Relaxed surfaces of Ga5TlO8F2 (C2/m)

Miller indices refer to the conventional cell with roughly a = 12.6 Å, b = 3.2 Å, c = 18.8 Å, beta = 94.2°. A slab's termination, or an adsorbate's site, needn't be the most stable one. Unless it was free, the lattice is the bulk crystal's, which may come from another functional.

A (001) slab (4 F, 10 Ga, 16 O and 2 Tl atoms), relaxed in r2SCAN+rVV10:
32
Lattice="3.156 0 0 -1.578 6.2339 0 0 0 32.717" pbc="T T F"
F 1.578 6.14 7.265
F 0 3.881 8.365
Ga 0 0.739 8.779
O 1.578 1.722 9.059
Ga 1.578 3.615 9.458
O 1.578 5.531 10.07
O 0 3.448 10.812
Ga 0 5.381 11.467
O 1.578 1.084 11.823
Ga 0 2.055 12.072
O 1.578 5.044 12.579
O 0 2.7 13.787
Ga 1.578 5.308 14.38
O 0 6.213 14.7
Tl 1.578 2.072 15.208
O 1.578 4.224 15.876
O 0 2.01 16.841
Tl 0 4.162 17.509
O 1.578 0.021 18.017
Ga 0 0.926 18.337
O 1.578 3.534 18.93
O 0 1.19 20.138
Ga 1.578 4.179 20.645
O 0 5.15 20.894
Ga 1.578 0.853 21.25
O 1.578 2.786 21.904
O 0 0.702 22.647
Ga 0 2.619 23.259
O 0 4.511 23.658
Ga 1.578 5.495 23.938
F 1.578 2.353 24.352
F 0 0.094 25.452

A (001) slab (8 F, 20 Ga, 32 O and 4 Tl atoms), relaxed in r2SCAN+rVV10 with the first 34 atoms held:
64
Lattice="3.156 0 0 -1.578 6.2339 0 0 0 51.624" pbc="T T F"
O 1.578 4.232 15.858
O 0 2.002 16.858
Tl 0 4.178 17.512
O 1.578 0.027 18.096
Ga 0 0.967 18.423
O 1.578 3.459 18.951
O 0 1.208 20.248
Ga 1.578 4.136 20.679
O 0 5.117 20.943
Ga 1.578 0.812 21.376
O 1.578 2.789 22.014
O 0 0.679 22.78
Ga 0 2.633 23.354
O 0 4.562 23.768
Ga 1.578 5.482 24.168
F 1.578 2.366 24.473
F 0 0.493 25.517
F 1.578 4.428 26.107
F 0 2.555 27.151
Ga 1.578 5.673 27.456
O 1.578 0.359 27.856
Ga 1.578 2.288 28.271
O 1.578 4.241 28.844
O 0 2.131 29.61
Ga 0 4.109 30.248
O 0 6.037 30.681
Ga 0 0.785 30.945
O 1.578 3.713 31.376
O 0 1.462 32.673
Ga 1.578 3.954 33.201
O 0 4.893 33.528
Tl 1.578 0.743 34.112
O 1.578 2.919 34.766
O 0 0.688 35.766
F 1.578 6.135 7.258
F 0 3.873 8.365
Ga 0 0.732 8.773
O 1.578 1.714 9.055
Ga 1.578 3.605 9.459
O 1.578 5.525 10.064
O 0 3.442 10.813
Ga 0 5.38 11.456
O 1.578 1.081 11.82
Ga 0 2.051 12.077
O 1.578 5.043 12.571
O 0 2.689 13.795
Ga 1.578 5.319 14.367
O 0 6.219 14.697
Tl 1.578 2.072 15.224
Tl 0 2.848 36.4
O 0 4.935 36.927
Ga 1.578 5.835 37.257
O 1.578 2.231 37.829
O 1.578 6.111 39.053
Ga 1.578 2.869 39.547
O 0 3.839 39.804
Ga 0 5.775 40.168
O 1.578 1.478 40.811
O 1.578 5.63 41.56
Ga 0 1.316 42.165
O 0 3.206 42.569
Ga 1.578 4.188 42.851
F 1.578 1.048 43.259
F 1.578 5.019 44.366
